Relaxed structures from a DFT study of AlEt3 adsorbed on Ir(111), with a quarter layer of O in fcc hollows (2×2)

They can include metastable forms and reference structures, such as a clean host or a free molecule. Learned potentials proposed many of the starting structures, and made any amorphous part.

A slab (AlC6H15Ir64O4), relaxed in r2SCAN+rVV10 with the first 32 atoms held:
90
Lattice="10.8437 0 0 -5.4218 9.3909 0 0 0 29" pbc="T T F"
Ir 0 1.565 5
Ir 2.711 1.565 5
Ir 5.422 1.565 5
Ir 8.133 1.565 5
Ir -1.355 3.913 5
Ir 1.355 3.913 5
Ir 4.066 3.913 5
Ir 6.777 3.913 5
Ir -2.711 6.261 5
Ir 0 6.261 5
Ir 2.711 6.261 5
Ir 5.422 6.261 5
Ir -4.066 8.608 5
Ir -1.355 8.608 5
Ir 1.355 8.608 5
Ir 4.066 8.608 5
Ir 1.355 0.783 7.213
Ir 4.066 0.783 7.213
Ir 6.777 0.783 7.213
Ir 9.488 0.783 7.213
Ir 0 3.13 7.213
Ir 2.711 3.13 7.213
Ir 5.422 3.13 7.213
Ir 8.133 3.13 7.213
Ir -1.355 5.478 7.213
Ir 1.355 5.478 7.213
Ir 4.066 5.478 7.213
Ir 6.777 5.478 7.213
Ir -2.711 7.826 7.213
Ir 0 7.826 7.213
Ir 2.711 7.826 7.213
Ir 5.422 7.826 7.213
Ir -1.35 2.35 9.392
Ir 1.36 2.345 9.402
Ir 6.782 2.35 9.408
Ir 4.069 2.351 9.391
Ir -2.702 4.689 9.377
Ir 0 4.689 9.392
Ir 2.718 4.689 9.386
Ir 5.418 4.691 9.383
Ir -4.062 7.048 9.382
Ir -1.354 7.038 9.407
Ir 1.36 7.046 9.378
Ir 4.077 7.038 9.407
Ir -5.412 9.388 9.386
Ir -2.713 9.387 9.391
Ir 0.008 9.386 9.375
Ir 2.711 9.386 9.378
Ir 0.057 1.595 11.631
Ir 2.657 1.598 11.631
Ir 5.475 1.577 11.63
Ir 8.082 1.581 11.633
Ir 1.356 3.85 11.632
Ir 6.779 3.836 11.59
Ir -1.362 3.918 11.587
Ir 4.079 3.916 11.591
Ir -2.644 6.299 11.59
Ir -0.039 6.297 11.633
Ir 2.755 6.297 11.63
Ir 5.36 6.295 11.589
Ir -4.064 8.597 11.59
Ir -1.339 8.556 11.63
Ir 1.358 8.607 11.557
Ir 4.056 8.552 11.631
O 4.064 0.784 12.855
O 9.492 0.782 12.853
O 1.359 5.476 12.853
O 6.781 5.476 12.898
H -1.551 4.049 13.503
H 4.297 4.005 13.506
H -4.101 8.363 13.503
C -1.504 3.862 14.639
C 4.104 4.066 14.64
C -3.951 8.502 14.637
H 2.056 0.032 14.703
H -1.002 2.894 14.712
H 3.014 4.112 14.708
Al 6.78 5.479 14.757
H 7.413 2.992 15.009
H 4.456 3.096 14.997
H -0.837 4.652 14.989
H 4.308 6.172 14.998
H -2.228 7.274 14.997
H -4.967 8.683 14.993
C 7.951 3.923 15.227
C 4.846 5.243 15.224
C -3.302 7.272 15.223
H 8.047 3.971 16.323
H 4.835 5.142 16.32
H -3.384 7.333 16.318

A slab (AlC6H15Ir64O4), relaxed in r2SCAN+rVV10 with the first 32 atoms held:
90
Lattice="10.8437 0 0 -5.4218 9.3909 0 0 0 29" pbc="T T F"
Ir 0 1.565 5
Ir 2.711 1.565 5
Ir 5.422 1.565 5
Ir 8.133 1.565 5
Ir -1.355 3.913 5
Ir 1.355 3.913 5
Ir 4.066 3.913 5
Ir 6.777 3.913 5
Ir -2.711 6.261 5
Ir 0 6.261 5
Ir 2.711 6.261 5
Ir 5.422 6.261 5
Ir -4.066 8.608 5
Ir -1.355 8.608 5
Ir 1.355 8.608 5
Ir 4.066 8.608 5
Ir 1.355 0.783 7.213
Ir 4.066 0.783 7.213
Ir 6.777 0.783 7.213
Ir 9.488 0.783 7.213
Ir 0 3.13 7.213
Ir 2.711 3.13 7.213
Ir 5.422 3.13 7.213
Ir 8.133 3.13 7.213
Ir -1.355 5.478 7.213
Ir 1.355 5.478 7.213
Ir 4.066 5.478 7.213
Ir 6.777 5.478 7.213
Ir -2.711 7.826 7.213
Ir 0 7.826 7.213
Ir 2.711 7.826 7.213
Ir 5.422 7.826 7.213
Ir 5.426 0.002 9.384
Ir -1.353 2.348 9.383
Ir 6.777 2.348 9.406
Ir 1.365 2.356 9.421
Ir 4.071 2.359 9.405
Ir -0.001 4.688 9.378
Ir 2.726 4.686 9.386
Ir 5.415 4.686 9.405
Ir 8.132 4.691 9.382
Ir -4.063 7.042 9.381
Ir -1.341 7.035 9.423
Ir 1.361 7.047 9.381
Ir 4.064 7.032 9.416
Ir -5.414 9.386 9.375
Ir -2.709 9.389 9.38
Ir 2.712 9.39 9.386
Ir 0.037 1.578 11.628
Ir 2.665 1.577 11.627
Ir 5.468 1.592 11.627
Ir 8.083 1.598 11.636
Ir -1.347 3.916 11.559
Ir 1.34 3.855 11.573
Ir 6.78 3.861 11.629
Ir -2.67 6.288 11.637
Ir -0.049 6.285 11.584
Ir 2.755 6.299 11.565
Ir 5.388 6.297 11.625
Ir -4.066 8.609 11.563
Ir -1.365 8.557 11.633
Ir 1.356 8.6 11.573
Ir 4.079 8.567 11.626
Ir 4.054 3.922 11.704
O 4.064 0.771 12.866
O 9.482 0.782 12.869
O 6.78 5.487 12.866
O 1.371 5.471 12.998
H 1.395 8.444 13.735
C 3.9 4.018 13.823
H 3.905 5.105 14.043
H 2.926 3.559 14.052
H 5.013 2.292 14.511
H -0.566 3.55 14.513
H 5.947 3.796 14.509
H 0.838 2.507 14.607
C 4.963 3.365 14.693
Al 1.896 5.54 14.694
H 3.579 7.474 14.661
C 1.668 8.457 14.82
H 7.531 0.05 14.994
C 0.191 3.16 15.202
C 2.618 7.305 15.162
H 0.713 8.401 15.35
H 4.723 3.514 15.754
H -0.327 2.525 15.925
C 0.979 4.289 15.878
H 2.835 7.328 16.238
H 0.304 4.892 16.501
H 1.707 3.87 16.585

A slab (AlC6H15Ir64O4), relaxed in r2SCAN+rVV10 with the first 32 atoms held:
90
Lattice="10.8437 0 0 -5.4218 9.3909 0 0 0 29" pbc="T T F"
Ir 0 1.565 5
Ir 2.711 1.565 5
Ir 5.422 1.565 5
Ir 8.133 1.565 5
Ir -1.355 3.913 5
Ir 1.355 3.913 5
Ir 4.066 3.913 5
Ir 6.777 3.913 5
Ir -2.711 6.261 5
Ir 0 6.261 5
Ir 2.711 6.261 5
Ir 5.422 6.261 5
Ir -4.066 8.608 5
Ir -1.355 8.608 5
Ir 1.355 8.608 5
Ir 4.066 8.608 5
Ir 1.355 0.783 7.213
Ir 4.066 0.783 7.213
Ir 6.777 0.783 7.213
Ir 9.488 0.783 7.213
Ir 0 3.13 7.213
Ir 2.711 3.13 7.213
Ir 5.422 3.13 7.213
Ir 8.133 3.13 7.213
Ir -1.355 5.478 7.213
Ir 1.355 5.478 7.213
Ir 4.066 5.478 7.213
Ir 6.777 5.478 7.213
Ir -2.711 7.826 7.213
Ir 0 7.826 7.213
Ir 2.711 7.826 7.213
Ir 5.422 7.826 7.213
Ir -1.353 2.348 9.385
Ir 1.36 2.347 9.399
Ir 4.072 2.349 9.388
Ir 6.782 2.348 9.409
Ir -2.704 4.69 9.385
Ir -0.01 4.685 9.398
Ir 2.72 4.689 9.382
Ir 5.418 4.692 9.388
Ir -4.061 7.045 9.376
Ir -1.347 7.04 9.396
Ir 1.359 7.048 9.388
Ir 4.069 7.04 9.395
Ir -5.412 9.386 9.372
Ir -2.71 9.386 9.376
Ir 0.011 9.388 9.386
Ir 2.711 9.388 9.387
Ir 0.065 1.586 11.623
Ir 2.654 1.589 11.629
Ir 5.464 1.588 11.631
Ir 8.072 1.589 11.64
Ir 1.357 3.844 11.628
Ir 6.767 3.841 11.649
Ir -1.357 3.907 11.6
Ir 4.063 3.913 11.585
Ir -2.647 6.305 11.621
Ir -0.057 6.292 11.627
Ir 2.772 6.295 11.622
Ir 5.366 6.305 11.623
Ir -1.361 8.545 11.628
Ir 4.081 8.546 11.617
Ir -4.062 8.607 11.552
Ir 1.361 8.604 11.589
O 9.512 0.768 12.84
O 1.361 5.48 12.841
O 6.785 5.52 12.823
O 4.056 0.771 12.854
H -1.384 3.828 13.499
H 4.207 4.047 13.489
H 1.15 8.734 13.476
Al 7.142 2.656 14.142
H 2.733 8.69 14.357
C -1.876 3.464 14.485
C 1.672 8.882 14.494
H 3.863 2.699 14.618
C 4.286 3.704 14.586
H -1.15 2.699 14.787
C 6.78 0.857 15.02
C 5.712 3.786 15.04
H -2.44 5.496 15.017
H 1.221 8.053 15.049
H 3.594 4.411 15.058
H 6.049 4.823 15.094
H 5.727 0.918 15.313
C -1.816 4.683 15.396
H -0.799 5.067 15.524
H 7.38 1.025 15.929
H 5.779 3.355 16.051
H -2.196 4.422 16.389

A slab (AlC6H15Ir64O4), relaxed in r2SCAN+rVV10 with the first 32 atoms held:
90
Lattice="10.8437 0 0 -5.4218 9.3909 0 0 0 29" pbc="T T F"
Ir 0 1.565 5
Ir 2.711 1.565 5
Ir 5.422 1.565 5
Ir 8.133 1.565 5
Ir -1.355 3.913 5
Ir 1.355 3.913 5
Ir 4.066 3.913 5
Ir 6.777 3.913 5
Ir -2.711 6.261 5
Ir 0 6.261 5
Ir 2.711 6.261 5
Ir 5.422 6.261 5
Ir -4.066 8.608 5
Ir -1.355 8.608 5
Ir 1.355 8.608 5
Ir 4.066 8.608 5
Ir 1.355 0.783 7.213
Ir 4.066 0.783 7.213
Ir 6.777 0.783 7.213
Ir 9.488 0.783 7.213
Ir 0 3.13 7.213
Ir 2.711 3.13 7.213
Ir 5.422 3.13 7.213
Ir 8.133 3.13 7.213
Ir -1.355 5.478 7.213
Ir 1.355 5.478 7.213
Ir 4.066 5.478 7.213
Ir 6.777 5.478 7.213
Ir -2.711 7.826 7.213
Ir 0 7.826 7.213
Ir 2.711 7.826 7.213
Ir 5.422 7.826 7.213
Ir 0.002 0.003 9.368
Ir 8.132 0.006 9.401
Ir 4.073 2.348 9.377
Ir 6.799 2.345 9.441
Ir -1.353 2.362 9.437
Ir 1.373 2.365 9.386
Ir -2.697 4.681 9.402
Ir -0.011 4.681 9.409
Ir 2.711 4.687 9.379
Ir 5.43 4.687 9.379
Ir -4.059 7.043 9.381
Ir -1.352 7.034 9.401
Ir 1.355 7.041 9.38
Ir 4.071 7.029 9.39
Ir -2.71 9.387 9.376
Ir 0.005 9.389 9.374
Ir 4.076 8.576 11.536
Ir 0.046 1.544 11.553
Ir 8.109 1.532 11.635
Ir 2.681 1.583 11.625
Ir 5.436 1.593 11.613
Ir 1.375 3.873 11.63
Ir 4.063 3.909 11.558
Ir 6.746 3.879 11.617
Ir -2.676 6.303 11.612
Ir -0.055 6.291 11.616
Ir 2.767 6.277 11.613
Ir 5.363 6.291 11.621
Ir -4.106 8.633 11.553
Ir -1.366 8.564 11.62
Ir 1.366 8.609 11.553
Ir -1.363 3.921 11.84
O 1.382 5.514 12.85
O 4.068 0.765 12.882
O 6.743 5.517 12.86
Al -0.895 2.241 13.728
H 1.05 8.66 13.698
O 8.324 1.424 13.818
C -1.656 4.31 14.014
H -2.616 4.815 13.952
H 3.468 8.837 14.14
H 1.594 0.343 14.389
H -0.63 6.178 14.376
C 8.226 0.211 14.577
H -1.984 3.479 14.682
C 1.397 9.083 14.665
H 0.327 4.784 14.847
C -0.686 5.177 14.806
H 6.11 0.475 14.937
H 1.081 2.641 15.234
C 0.96 0.489 15.27
C 0.3 1.872 15.25
H -5.193 9.067 15.271
H 1.342 8.261 15.382
H 8.605 0.445 15.579
H -1.057 5.272 15.833
H 1.596 0.355 16.15
H -0.262 2.04 16.18

A slab (AlC6H15Ir64O4), relaxed in r2SCAN+rVV10 with the first 32 atoms held:
90
Lattice="10.8437 0 0 -5.4218 9.3909 0 0 0 29" pbc="T T F"
Ir 0 1.565 5
Ir 2.711 1.565 5
Ir 5.422 1.565 5
Ir 8.133 1.565 5
Ir -1.355 3.913 5
Ir 1.355 3.913 5
Ir 4.066 3.913 5
Ir 6.777 3.913 5
Ir -2.711 6.261 5
Ir 0 6.261 5
Ir 2.711 6.261 5
Ir 5.422 6.261 5
Ir -4.066 8.608 5
Ir -1.355 8.608 5
Ir 1.355 8.608 5
Ir 4.066 8.608 5
Ir 1.355 0.783 7.213
Ir 4.066 0.783 7.213
Ir 6.777 0.783 7.213
Ir 9.488 0.783 7.213
Ir 0 3.13 7.213
Ir 2.711 3.13 7.213
Ir 5.422 3.13 7.213
Ir 8.133 3.13 7.213
Ir -1.355 5.478 7.213
Ir 1.355 5.478 7.213
Ir 4.066 5.478 7.213
Ir 6.777 5.478 7.213
Ir -2.711 7.826 7.213
Ir 0 7.826 7.213
Ir 2.711 7.826 7.213
Ir 5.422 7.826 7.213
Ir -1.347 2.342 9.38
Ir 1.384 2.348 9.387
Ir 4.068 2.345 9.382
Ir 6.775 2.349 9.401
Ir -2.704 4.694 9.382
Ir 0.003 4.69 9.381
Ir 2.719 4.688 9.374
Ir 5.423 4.694 9.379
Ir -1.358 7.041 9.403
Ir 1.36 7.041 9.379
Ir 4.08 7.045 9.431
Ir -4.067 7.062 9.409
Ir -5.405 9.381 9.426
Ir -2.721 9.383 9.403
Ir 0.003 9.384 9.377
Ir 2.726 9.378 9.405
Ir 8.114 1.586 11.544
Ir 0.007 1.599 11.565
Ir 2.682 1.604 11.623
Ir 5.47 1.593 11.624
Ir -1.352 3.869 11.557
Ir 1.36 3.874 11.626
Ir 4.07 3.907 11.566
Ir 6.774 3.856 11.629
Ir 2.738 6.248 11.607
Ir -2.671 6.267 11.611
Ir -0.044 6.276 11.626
Ir 5.391 6.254 11.624
Ir -1.346 8.554 11.608
Ir 1.364 8.615 11.554
Ir 4.026 8.57 11.612
Ir -4.046 8.603 11.797
O 4.085 0.781 12.866
O 6.78 5.449 12.88
O 1.34 5.477 12.887
Al -0.152 0.632 13.781
O 3.97 8.814 13.759
H 1.302 8.293 13.896
C -3.804 8.534 13.928
H 1.79 0.172 14.306
H -1.694 8.112 14.291
H -0.881 3.584 14.448
H -2.738 6.682 14.374
H 3.356 6.946 14.355
H 6.114 8.119 14.368
C -2.674 7.746 14.599
C 3.284 7.984 14.697
C 1.844 8.408 14.851
H 8.703 2.559 15.116
H 7.187 0.061 15.159
C -1.121 2.917 15.286
C -0.11 1.767 15.38
H 0.9 2.168 15.515
H 1.336 7.772 15.58
H -2.751 7.867 15.686
H 3.815 8.067 15.653
H -1.134 3.529 16.193
H -0.314 1.15 16.265

A slab (AlC6H15Ir64O4), relaxed in r2SCAN+rVV10 with the first 32 atoms held:
90
Lattice="10.8437 0 0 -5.4218 9.3909 0 0 0 29" pbc="T T F"
Ir 0 1.565 5
Ir 2.711 1.565 5
Ir 5.422 1.565 5
Ir 8.133 1.565 5
Ir -1.355 3.913 5
Ir 1.355 3.913 5
Ir 4.066 3.913 5
Ir 6.777 3.913 5
Ir -2.711 6.261 5
Ir 0 6.261 5
Ir 2.711 6.261 5
Ir 5.422 6.261 5
Ir -4.066 8.608 5
Ir -1.355 8.608 5
Ir 1.355 8.608 5
Ir 4.066 8.608 5
Ir 1.355 0.783 7.213
Ir 4.066 0.783 7.213
Ir 6.777 0.783 7.213
Ir 9.488 0.783 7.213
Ir 0 3.13 7.213
Ir 2.711 3.13 7.213
Ir 5.422 3.13 7.213
Ir 8.133 3.13 7.213
Ir -1.355 5.478 7.213
Ir 1.355 5.478 7.213
Ir 4.066 5.478 7.213
Ir 6.777 5.478 7.213
Ir -2.711 7.826 7.213
Ir 0 7.826 7.213
Ir 2.711 7.826 7.213
Ir 5.422 7.826 7.213
Ir -1.348 2.348 9.383
Ir 1.358 2.338 9.404
Ir 4.066 2.344 9.38
Ir 6.782 2.336 9.393
Ir -2.709 4.7 9.372
Ir 0.001 4.691 9.379
Ir 2.716 4.692 9.376
Ir 5.42 4.703 9.401
Ir 1.359 7.044 9.376
Ir 4.083 7.045 9.434
Ir -4.063 7.059 9.433
Ir -1.337 7.06 9.384
Ir -5.407 9.377 9.403
Ir -2.722 9.377 9.409
Ir 0 9.382 9.38
Ir 2.718 9.384 9.379
Ir 6.785 3.878 11.536
Ir 0.035 1.604 11.616
Ir 2.654 1.593 11.621
Ir 5.481 1.583 11.614
Ir 8.077 1.592 11.623
Ir -1.396 3.936 11.555
Ir 1.348 3.866 11.626
Ir 4.08 3.908 11.555
Ir -2.672 6.243 11.557
Ir 5.385 6.23 11.608
Ir -0.034 6.277 11.627
Ir 2.72 6.283 11.609
Ir -1.336 8.565 11.63
Ir 1.352 8.602 11.559
Ir 4.037 8.576 11.619
Ir -4.07 8.605 11.846
O 4.095 0.818 12.847
O 9.456 0.817 12.867
O 1.352 5.46 12.885
O 5.613 6.024 13.74
Al -3.636 6.848 13.743
H 3.776 4.012 13.85
H 0.155 0.156 13.966
C -4.348 8.969 14.011
H 3.699 6.457 14.371
H 2.221 1.355 14.453
H -1.463 4.699 14.456
H 6.107 8.136 14.645
C 4.555 5.849 14.683
C 2.103 0.341 14.836
C 4.175 4.394 14.809
H -2.332 9.272 14.847
H 5.033 3.779 15.084
H 7.868 4.252 15.226
C -2.116 4.924 15.307
C -2.533 6.4 15.305
H -1.643 7.037 15.326
H 3.38 4.268 15.547
H 4.913 6.232 15.647
H 1.748 0.409 15.871
H -1.572 4.651 16.215
H -3.099 6.636 16.217

A slab (AlC6H15Ir64O4), relaxed in r2SCAN+rVV10 with the first 32 atoms held:
90
Lattice="10.8437 0 0 -5.4218 9.3909 0 0 0 29" pbc="T T F"
Ir 0 1.565 5
Ir 2.711 1.565 5
Ir 5.422 1.565 5
Ir 8.133 1.565 5
Ir -1.355 3.913 5
Ir 1.355 3.913 5
Ir 4.066 3.913 5
Ir 6.777 3.913 5
Ir -2.711 6.261 5
Ir 0 6.261 5
Ir 2.711 6.261 5
Ir 5.422 6.261 5
Ir -4.066 8.608 5
Ir -1.355 8.608 5
Ir 1.355 8.608 5
Ir 4.066 8.608 5
Ir 1.355 0.783 7.213
Ir 4.066 0.783 7.213
Ir 6.777 0.783 7.213
Ir 9.488 0.783 7.213
Ir 0 3.13 7.213
Ir 2.711 3.13 7.213
Ir 5.422 3.13 7.213
Ir 8.133 3.13 7.213
Ir -1.355 5.478 7.213
Ir 1.355 5.478 7.213
Ir 4.066 5.478 7.213
Ir 6.777 5.478 7.213
Ir -2.711 7.826 7.213
Ir 0 7.826 7.213
Ir 2.711 7.826 7.213
Ir 5.422 7.826 7.213
Ir 0.01 0.011 9.395
Ir 8.139 0.003 9.376
Ir 4.069 2.348 9.376
Ir -1.351 2.361 9.429
Ir 1.347 2.352 9.433
Ir 6.768 2.364 9.386
Ir -2.692 4.683 9.407
Ir -0.012 4.679 9.409
Ir 2.715 4.687 9.375
Ir 5.432 4.69 9.385
Ir -4.054 7.038 9.38
Ir -1.346 7.035 9.402
Ir 1.36 7.043 9.381
Ir 4.07 7.029 9.392
Ir -2.709 9.388 9.38
Ir 0.008 9.387 9.378
Ir 4.055 8.58 11.535
Ir 0.055 1.537 11.611
Ir 8.1 1.547 11.555
Ir 2.708 1.589 11.617
Ir 5.462 1.584 11.621
Ir 1.387 3.896 11.61
Ir 4.074 3.91 11.559
Ir 6.763 3.854 11.631
Ir -2.648 6.294 11.626
Ir -0.032 6.293 11.613
Ir 2.763 6.281 11.622
Ir 5.356 6.296 11.624
Ir -4.084 8.607 11.55
Ir -1.348 8.56 11.629
Ir 1.396 8.628 11.559
Ir -1.348 3.907 11.849
O 6.749 5.507 12.827
O 4.081 0.766 12.88
O 1.386 5.513 12.878
O -0.065 1.432 13.744
Al 9.117 2.124 13.735
H -4.386 9.086 13.903
C -1.106 4.263 14.019
H -0.216 4.887 13.971
H 6.805 0.04 14.389
H -2.313 5.994 14.489
C 0.612 0.478 14.562
H -0.667 3.449 14.642
H 2.418 1.634 14.688
H 7.7 4.487 14.829
C -2.17 4.974 14.847
H 2.901 8.801 15.001
C 7.53 0.137 15.204
H 5.295 9.378 15.205
C 8.059 1.574 15.298
C 1.705 1.149 15.356
H 7.223 2.265 15.443
H -1.835 5.024 15.888
H 2.242 0.409 15.952
H 1.287 1.9 16.03
H 1.606 9.215 16.124
H 8.699 1.685 16.186

A slab (AlC6H15Ir64O4), relaxed in rev-vdW-DF2 with the first 32 atoms held:
90
Lattice="10.9141 0 0 -5.4571 9.4519 0 0 0 29.1885" pbc="T T F"
Ir 0 1.575 5.033
Ir 2.729 1.575 5.033
Ir 5.457 1.575 5.033
Ir 8.186 1.575 5.033
Ir -1.364 3.938 5.033
Ir 1.364 3.938 5.033
Ir 4.092 3.938 5.033
Ir 6.821 3.938 5.033
Ir -2.729 6.302 5.033
Ir 0 6.302 5.033
Ir 2.729 6.302 5.033
Ir 5.457 6.302 5.033
Ir -4.092 8.664 5.033
Ir -1.364 8.664 5.033
Ir 1.364 8.664 5.033
Ir 4.092 8.664 5.033
Ir 1.364 0.788 7.26
Ir 4.092 0.788 7.26
Ir 6.821 0.788 7.26
Ir 9.55 0.788 7.26
Ir 0 3.15 7.26
Ir 2.729 3.15 7.26
Ir 5.457 3.15 7.26
Ir 8.186 3.15 7.26
Ir -1.364 5.514 7.26
Ir 1.364 5.514 7.26
Ir 4.092 5.514 7.26
Ir 6.821 5.514 7.26
Ir -2.729 7.877 7.26
Ir 0 7.877 7.26
Ir 2.729 7.877 7.26
Ir 5.457 7.877 7.26
Ir -2.721 4.721 9.439
Ir 2.734 4.721 9.447
Ir 5.454 4.722 9.444
Ir -4.089 7.094 9.444
Ir 1.369 7.091 9.44
Ir -5.449 9.45 9.447
Ir 0.006 9.448 9.437
Ir 2.729 9.448 9.441
Ir -1.359 2.365 9.452
Ir 1.369 2.361 9.469
Ir 4.095 2.366 9.451
Ir 6.826 2.364 9.476
Ir 0 4.721 9.453
Ir -1.363 7.084 9.476
Ir 4.102 7.084 9.475
Ir -2.73 9.449 9.451
Ir 1.366 8.664 11.633
Ir 0.051 1.603 11.703
Ir 2.677 1.606 11.705
Ir 5.505 1.587 11.702
Ir 8.139 1.59 11.707
Ir -1.372 3.943 11.659
Ir 1.364 3.88 11.703
Ir 4.104 3.941 11.662
Ir 6.822 3.871 11.664
Ir -2.67 6.335 11.664
Ir -0.036 6.335 11.707
Ir 2.767 6.335 11.702
Ir 5.403 6.332 11.662
Ir -1.35 8.617 11.702
Ir 4.083 8.614 11.703
Ir -4.091 8.653 11.662
O 4.089 0.789 12.948
O 9.555 0.788 12.947
O 1.367 5.509 12.947
O 6.825 5.511 13
H -1.551 4.037 13.636
H 4.276 4.049 13.64
H -4.089 8.45 13.637
C -1.523 3.882 14.783
C 4.133 4.101 14.787
C -3.97 8.55 14.784
H 2.069 0.028 14.89
H -1.016 2.91 14.885
H 3.038 4.141 14.896
Al 6.825 5.514 14.877
H 7.449 3.011 15.145
H 4.504 3.126 15.137
H -0.857 4.685 15.135
H 4.343 6.222 15.137
H -2.236 7.311 15.135
H -4.999 8.716 15.136
C 7.995 3.946 15.36
C 4.883 5.284 15.359
C -3.318 7.312 15.357
H 8.074 4.017 16.464
H 4.9 5.187 16.464
H -3.411 7.345 16.462

A slab (AlC6H15Ir64O4), relaxed in vdW-DF2 with the first 32 atoms held:
90
Lattice="11.2731 0 0 -5.6365 9.7628 0 0 0 30.1484" pbc="T T F"
Ir 0 1.627 5.198
Ir 2.818 1.627 5.198
Ir 5.637 1.627 5.198
Ir 8.455 1.627 5.198
Ir -1.409 4.068 5.198
Ir 1.409 4.068 5.198
Ir 4.227 4.068 5.198
Ir 7.045 4.068 5.198
Ir -2.818 6.509 5.198
Ir 0 6.509 5.198
Ir 2.818 6.509 5.198
Ir 5.637 6.509 5.198
Ir -4.227 8.949 5.198
Ir -1.409 8.949 5.198
Ir 1.409 8.949 5.198
Ir 4.227 8.949 5.198
Ir 1.409 0.814 7.499
Ir 4.227 0.814 7.499
Ir 7.045 0.814 7.499
Ir 9.864 0.814 7.499
Ir 0 3.254 7.499
Ir 2.818 3.254 7.499
Ir 5.637 3.254 7.499
Ir 8.455 3.254 7.499
Ir -1.409 5.695 7.499
Ir 1.409 5.695 7.499
Ir 4.227 5.695 7.499
Ir 7.045 5.695 7.499
Ir -2.818 8.136 7.499
Ir 0 8.136 7.499
Ir 2.818 8.136 7.499
Ir 5.637 8.136 7.499
Ir 4.229 2.441 9.75
Ir -2.809 4.875 9.739
Ir 2.825 4.877 9.744
Ir 5.634 4.879 9.745
Ir -4.225 7.325 9.745
Ir 1.412 7.324 9.743
Ir -5.629 9.759 9.744
Ir -2.818 9.761 9.749
Ir 0.008 9.758 9.739
Ir 2.818 9.759 9.744
Ir -1.405 2.441 9.75
Ir 1.411 2.44 9.77
Ir 7.047 2.445 9.774
Ir 0.001 4.878 9.751
Ir -1.412 7.319 9.774
Ir 4.234 7.319 9.772
Ir -1.414 4.072 12.019
Ir 4.238 4.069 12.021
Ir -4.226 8.939 12.021
Ir 1.411 8.948 12.003
Ir 0.093 1.68 12.111
Ir 2.718 1.685 12.112
Ir 5.727 1.673 12.113
Ir 8.356 1.68 12.115
Ir 1.409 3.961 12.111
Ir 7.046 3.966 12.074
Ir -2.73 6.559 12.075
Ir -0.094 6.568 12.116
Ir 2.907 6.564 12.112
Ir 5.543 6.563 12.077
Ir -1.405 8.847 12.112
Ir 4.224 8.845 12.113
O 1.409 5.699 13.25
O 4.225 0.814 13.253
O 9.859 0.814 13.25
O 7.046 5.694 13.366
H -1.542 4.14 14.284
H 4.361 4.143 14.289
H -4.211 8.787 14.304
Al 7.05 5.683 15.301
H 7.623 3.141 15.429
C -1.661 4.011 15.39
C 4.325 4.297 15.397
H -2.306 7.445 15.446
C -4.052 8.735 15.411
H 4.562 6.455 15.452
H -1.165 3.06 15.613
H 3.256 4.335 15.636
H -3.481 9.639 15.652
H 4.747 3.387 15.833
C 8.13 4.043 15.795
H -1.083 4.821 15.842
C 5.093 5.563 15.808
C -3.341 7.433 15.81
H -5.048 8.824 15.854
H 8.064 4.002 16.893
H 5.099 5.632 16.906
H -3.275 7.388 16.908

A slab (AlC6H15Ir64O4), relaxed in rev-vdW-DF2 with the first 32 atoms held:
90
Lattice="10.9141 0 0 -5.4571 9.4519 0 0 0 29.1885" pbc="T T F"
Ir 0 1.575 5.033
Ir 2.729 1.575 5.033
Ir 5.457 1.575 5.033
Ir 8.186 1.575 5.033
Ir -1.364 3.938 5.033
Ir 1.364 3.938 5.033
Ir 4.092 3.938 5.033
Ir 6.821 3.938 5.033
Ir -2.729 6.302 5.033
Ir 0 6.302 5.033
Ir 2.729 6.302 5.033
Ir 5.457 6.302 5.033
Ir -4.092 8.664 5.033
Ir -1.364 8.664 5.033
Ir 1.364 8.664 5.033
Ir 4.092 8.664 5.033
Ir 1.364 0.788 7.26
Ir 4.092 0.788 7.26
Ir 6.821 0.788 7.26
Ir 9.55 0.788 7.26
Ir 0 3.15 7.26
Ir 2.729 3.15 7.26
Ir 5.457 3.15 7.26
Ir 8.186 3.15 7.26
Ir -1.364 5.514 7.26
Ir 1.364 5.514 7.26
Ir 4.092 5.514 7.26
Ir 6.821 5.514 7.26
Ir -2.729 7.877 7.26
Ir 0 7.877 7.26
Ir 2.729 7.877 7.26
Ir 5.457 7.877 7.26
Ir -1.358 2.363 9.444
Ir 4.092 2.359 9.44
Ir -2.728 4.731 9.432
Ir 0.001 4.723 9.441
Ir 2.732 4.724 9.437
Ir -1.346 7.106 9.45
Ir 1.367 7.089 9.438
Ir -0.001 9.445 9.441
Ir 2.735 9.445 9.441
Ir 1.366 2.354 9.47
Ir 6.825 2.35 9.457
Ir 5.456 4.736 9.461
Ir -4.091 7.106 9.494
Ir 4.108 7.091 9.499
Ir -5.443 9.439 9.465
Ir -2.741 9.438 9.471
Ir 4.107 3.934 11.626
Ir 6.828 3.908 11.612
Ir -1.405 3.961 11.629
Ir -2.691 6.282 11.632
Ir 1.36 8.659 11.633
Ir 0.032 1.614 11.685
Ir 2.678 1.602 11.692
Ir 5.513 1.593 11.687
Ir 8.132 1.602 11.696
Ir 1.358 3.895 11.699
Ir -0.032 6.317 11.7
Ir 2.736 6.321 11.683
Ir 5.419 6.272 11.685
Ir -1.346 8.626 11.701
Ir 4.064 8.637 11.691
Ir -4.095 8.663 11.923
O 4.124 0.822 12.939
O 9.517 0.824 12.957
O 1.36 5.495 12.974
O 5.659 6.07 13.838
Al -3.642 6.885 13.835
H 0.139 0.155 14.046
H 3.875 4.023 14.016
C -4.381 9.04 14.097
H 2.198 1.398 14.528
H 3.726 6.502 14.452
H -1.509 4.718 14.61
H 6.159 8.196 14.736
C 4.598 5.915 14.793
C 2.092 0.377 14.92
H -2.363 9.382 14.944
C 4.238 4.456 14.974
H 5.105 3.865 15.302
C -2.531 6.482 15.417
H -1.633 7.122 15.392
H 7.917 4.33 15.486
C -2.123 5.002 15.482
H 3.421 4.349 15.704
H 4.948 6.348 15.748
H 1.727 0.451 15.96
H -3.091 6.769 16.327
H -1.531 4.778 16.384
